Relaxed structures from a DFT study of the reaction Si2H6(g) + H* → SiH3* + SiH4(g) (exchange with a surface group; the molecule's Si atom gives one of its own H atoms to the leaving group, and takes the surface's) at a surface Ge atom on H-covered Ge(111)

They can include metastable forms and reference structures, such as a clean host or a free molecule. Learned potentials proposed many of the starting structures, and made any amorphous part.

A slab (Ge72H24Si2), relaxed in r2SCAN+rVV10 with the first 27 atoms held:
98
Lattice="12.0007 0 0 -6.0004 10.3929 0 0 0 30" pbc="T T F"
H 0 0 6
H 4 0 6
H 8.001 0 6
H -2 3.464 6
H 2 3.464 6
H 6 3.464 6
H -4 6.929 6
H 0 6.929 6
H 4 6.929 6
Ge 0 0 7.54
Ge 4 0 7.54
Ge 8.001 0 7.54
Ge -2 3.464 7.54
Ge 2 3.464 7.54
Ge 6 3.464 7.54
Ge -4 6.929 7.54
Ge 0 6.929 7.54
Ge 4 6.929 7.54
Ge 0 2.309 8.357
Ge 4 2.309 8.357
Ge 8.001 2.309 8.357
Ge -2 5.774 8.357
Ge 2 5.774 8.357
Ge 6 5.774 8.357
Ge -4 9.238 8.357
Ge 0 9.238 8.357
Ge 4 9.238 8.357
Ge 0.001 2.309 10.795
Ge 4.004 2.309 10.795
Ge 8.003 2.308 10.794
Ge -1.998 5.772 10.794
Ge 2.002 5.774 10.795
Ge 6.003 5.772 10.794
Ge -3.998 9.234 10.794
Ge 0.003 9.236 10.795
Ge 4.002 9.237 10.796
Ge 2.004 1.151 11.604
Ge 6.006 1.151 11.614
Ge 10.003 1.152 11.614
Ge 0.004 4.618 11.611
Ge 4.004 4.619 11.611
Ge 8.004 4.617 11.611
Ge -1.996 8.079 11.613
Ge 2.004 8.082 11.617
Ge 6.003 8.08 11.613
Ge 2.006 1.148 14.046
Ge 6.009 1.15 14.061
Ge 10.004 1.151 14.061
Ge 0.006 4.618 14.057
Ge 4.005 4.618 14.056
Ge 8.006 4.616 14.057
Ge -1.993 8.077 14.06
Ge 2.006 8.082 14.067
Ge 6.004 8.077 14.06
Ge -1.991 3.462 14.872
Ge 2.007 3.455 14.862
Ge 6.006 3.462 14.871
Ge -3.993 6.924 14.877
Ge 0.008 6.925 14.886
Ge 4.006 6.924 14.885
Ge -5.992 10.389 14.867
Ge -1.994 10.388 14.867
Ge 2.007 10.389 14.895
Ge 2.008 3.45 17.298
Ge -1.989 3.462 17.311
Ge 6.006 3.462 17.309
Ge -3.992 6.924 17.319
Ge 0.011 6.923 17.331
Ge 4.006 6.92 17.33
Ge -5.989 10.388 17.305
Ge -1.994 10.389 17.305
Ge 2.009 10.392 17.345
Ge 0.01 2.301 18.092
Ge 4.009 2.302 18.091
Ge 8.009 2.319 18.098
Ge 2.009 5.748 18.097
Ge -1.991 5.767 18.103
Ge 6.011 5.766 18.103
Ge -3.99 9.235 18.095
Ge -0.002 9.237 18.106
Ge 4.022 9.234 18.102
H 0.017 2.3 19.634
H 4.007 2.301 19.633
H 8.008 2.357 19.636
H 2.012 5.688 19.635
H -1.993 5.759 19.645
H 6.017 5.758 19.645
H -3.988 9.24 19.637
H 4.076 9.245 19.643
H -0.048 9.252 19.646
H 1.998 7.909 20.638
H 9.298 0.877 21.479
H 6.886 0.835 21.578
Si 2.159 8.354 22.043
Si 8.129 0.293 22.185
H 3.445 7.82 22.561
H 1.046 7.781 22.845
H 8.181 0.711 23.61

A slab (Ge72H24Si2), relaxed in r2SCAN+rVV10 with the first 27 atoms held:
98
Lattice="12.0007 0 0 -6.0004 10.3929 0 0 0 30" pbc="T T F"
H 0 0 6
H 4 0 6
H 8.001 0 6
H -2 3.464 6
H 2 3.464 6
H 6 3.464 6
H -4 6.929 6
H 0 6.929 6
H 4 6.929 6
Ge 0 0 7.54
Ge 4 0 7.54
Ge 8.001 0 7.54
Ge -2 3.464 7.54
Ge 2 3.464 7.54
Ge 6 3.464 7.54
Ge -4 6.929 7.54
Ge 0 6.929 7.54
Ge 4 6.929 7.54
Ge 0 2.309 8.357
Ge 4 2.309 8.357
Ge 8.001 2.309 8.357
Ge -2 5.774 8.357
Ge 2 5.774 8.357
Ge 6 5.774 8.357
Ge -4 9.238 8.357
Ge 0 9.238 8.357
Ge 4 9.238 8.357
Ge 0.003 2.309 10.795
Ge 4.005 2.309 10.794
Ge 8.005 2.308 10.794
Ge -1.996 5.773 10.794
Ge 2.005 5.773 10.796
Ge 6.005 5.773 10.794
Ge -3.996 9.237 10.793
Ge 0.004 9.238 10.794
Ge 4.004 9.238 10.795
Ge 2.006 1.153 11.607
Ge 6.007 1.153 11.613
Ge 10.005 1.153 11.615
Ge 0.006 4.618 11.612
Ge 4.007 4.618 11.612
Ge 8.007 4.617 11.611
Ge -1.994 8.082 11.61
Ge 2.005 8.082 11.613
Ge 6.006 8.083 11.609
Ge 2.01 1.15 14.051
Ge 6.012 1.152 14.061
Ge 10.008 1.152 14.062
Ge 0.009 4.618 14.057
Ge 4.01 4.618 14.057
Ge 8.01 4.617 14.057
Ge -1.991 8.081 14.056
Ge 2.008 8.083 14.059
Ge 6.011 8.083 14.054
Ge -1.989 3.462 14.877
Ge 2.012 3.457 14.867
Ge 6.011 3.462 14.877
Ge -3.99 6.926 14.872
Ge 0.01 6.926 14.875
Ge 4.012 6.928 14.87
Ge -5.988 10.392 14.872
Ge -1.989 10.39 14.873
Ge 2.011 10.389 14.888
Ge 0.014 0 17.311
Ge -1.986 3.462 17.319
Ge 2.015 3.453 17.305
Ge 6.014 3.461 17.318
Ge -3.989 6.928 17.312
Ge 0.01 6.926 17.317
Ge 4.017 6.928 17.31
Ge -1.987 10.389 17.314
Ge 2.014 10.388 17.334
Ge 0.017 2.307 18.101
Ge 4.014 2.305 18.098
Ge 8.016 2.309 18.104
Ge -1.99 5.772 18.097
Ge 2.018 5.763 18.072
Ge 6.014 5.771 18.097
Ge -3.986 9.236 18.095
Ge 0.01 9.232 18.108
Ge 4.024 9.234 18.103
H 0.025 2.307 19.644
H 4.008 2.305 19.64
H 8.021 2.321 19.646
H 2.034 5.741 19.61
H -1.997 5.779 19.638
H 6.017 5.778 19.639
H -3.981 9.235 19.637
H -0.011 9.227 19.649
H 4.053 9.235 19.642
H 2.017 8.013 20.839
H -0.227 5.324 21.471
H 1.928 4.268 21.729
Si 2.045 7.435 22.206
Si 1.03 5.324 22.264
H 3.463 7.336 22.644
H 1.329 8.359 23.125
H 0.697 4.983 23.674

A slab (Ge72H20Si), relaxed in r2SCAN+rVV10 with the first 27 atoms held:
93
Lattice="12.0007 0 0 -6.0004 10.3929 0 0 0 30" pbc="T T F"
H 0 0 6
H 4 0 6
H 8.001 0 6
H -2 3.464 6
H 2 3.464 6
H 6 3.464 6
H -4 6.929 6
H 0 6.929 6
H 4 6.929 6
Ge 0 0 7.54
Ge 4 0 7.54
Ge 8.001 0 7.54
Ge -2 3.464 7.54
Ge 2 3.464 7.54
Ge 6 3.464 7.54
Ge -4 6.929 7.54
Ge 0 6.929 7.54
Ge 4 6.929 7.54
Ge 0 2.309 8.357
Ge 4 2.309 8.357
Ge 8.001 2.309 8.357
Ge -2 5.774 8.357
Ge 2 5.774 8.357
Ge 6 5.774 8.357
Ge -4 9.238 8.357
Ge 0 9.238 8.357
Ge 4 9.238 8.357
Ge 0.002 2.307 10.794
Ge 4.004 2.308 10.794
Ge 8.003 2.308 10.794
Ge -1.998 5.772 10.795
Ge 2.003 5.772 10.794
Ge 6.003 5.772 10.794
Ge -3.997 9.237 10.794
Ge 0.003 9.237 10.794
Ge 4.003 9.237 10.794
Ge 2.005 1.152 11.61
Ge 6.005 1.152 11.612
Ge 10.004 1.152 11.611
Ge 0.004 4.616 11.611
Ge 4.005 4.616 11.611
Ge 8.005 4.617 11.612
Ge -1.996 8.081 11.61
Ge 2.005 8.082 11.611
Ge 6.005 8.081 11.61
Ge 2.007 1.151 14.056
Ge 6.008 1.151 14.058
Ge 10.007 1.151 14.058
Ge 0.006 4.614 14.057
Ge 4.007 4.615 14.057
Ge 8.007 4.615 14.058
Ge -1.993 8.08 14.056
Ge 2.007 8.08 14.057
Ge 6.007 8.08 14.056
Ge -1.992 3.46 14.877
Ge 2.008 3.459 14.872
Ge 6.009 3.46 14.877
Ge -3.992 6.924 14.873
Ge 0.008 6.924 14.872
Ge 4.009 6.924 14.872
Ge -5.992 10.388 14.873
Ge -1.992 10.388 14.874
Ge 2.008 10.388 14.877
Ge -1.99 3.458 17.318
Ge 2.009 3.464 17.313
Ge 6.01 3.459 17.319
Ge -3.99 6.923 17.313
Ge 0.015 6.92 17.313
Ge 4.007 6.92 17.314
Ge -5.99 10.387 17.313
Ge -1.99 10.387 17.314
Ge 2.01 10.387 17.319
Ge 0.013 2.303 18.098
Ge 4.009 2.304 18.098
Ge 8.012 2.303 18.102
Ge -1.988 5.768 18.096
Ge 2.012 5.768 18.126
Ge 6.011 5.769 18.099
Ge -3.989 9.231 18.097
Ge 0.01 9.23 18.098
Ge 4.013 9.23 18.098
H 0.016 2.296 19.641
H 4.011 2.299 19.64
H 8.015 2.303 19.644
H -1.988 5.77 19.639
H 6.02 5.771 19.641
H -3.987 9.23 19.639
H 0.008 9.231 19.641
H 4.02 9.229 19.64
Si 2.017 5.752 20.506
H 0.838 5.003 21.009
H 3.255 5.098 21.001
H 1.966 7.144 21.021
